Relaxed crystal structures

Ce2AuP2O (P-1), relaxed in r2SCAN:
{"group": "P-1", "cell": {"a": 4.242, "b": 7.897, "c": 7.942, "alpha": 77.72, "beta": 75.15, "gamma": 75.28}, "sites": [["Ce", "2i", 0.1356, 0.1863, 0.0464], ["Ce", "2i", 0.1827, 0.7654, 0.3848], ["Au", "2i", 0.404, 0.3724, 0.2949], ["P", "2i", 0.1519, 0.4745, 0.7332], ["P", "2i", 0.4265, 0.954, 0.6429], ["O", "2i", 0.274, 0.8718, 0.0764]]}

CeThON2 (P3m1), relaxed in r2SCAN:
{"group": "P3m1", "cell": {"a": 3.884, "c": 5.911}, "sites": [["Ce", "1b", "1/3", "2/3", 0.245], ["Th", "1c", "2/3", "1/3", 0.7407], ["N", "1b", "1/3", "2/3", 0.6221], ["N", "1c", "2/3", "1/3", 0.3189], ["O", "1a", 0, 0, -0.0385]]}

CeCmO4 (P21/m), relaxed in r2SCAN:
{"group": "P2_1/m", "cell": {"a": 5.944, "b": 3.647, "c": 6.971, "beta": 90.46}, "sites": [["Ce", "2e", 0.2541, 0.25, 0.0946], ["Cm", "2e", 0.7572, 0.25, 0.4037], ["O", "2e", 0.358, 0.25, 0.4243], ["O", "2e", 0.8636, 0.25, 0.0766], ["O", "2e", 0.9867, 0.25, 0.6601], ["O", "2e", 0.4881, 0.25, 0.8436]]}

Ce2O2Se (I4/mmm), relaxed in r2SCAN:
{"group": "I4/mmm", "cell": {"a": 3.975, "c": 12.556}, "sites": [["Ce", "4e", 0, 0, 0.3482], ["O", "4d", 0, 0.5, 0.25], ["Se", "2a", 0, 0, 0]]}

Ce2O2Se (Pnnm), relaxed in r2SCAN:
{"group": "Pnnm", "cell": {"a": 3.977, "b": 12.554, "c": 3.974}, "sites": [["Ce", "4g", 0.0399, 0.3481, 0], ["O", "4g", 0.5303, 0.2508, 0], ["Se", "2a", 0, 0, 0]]}
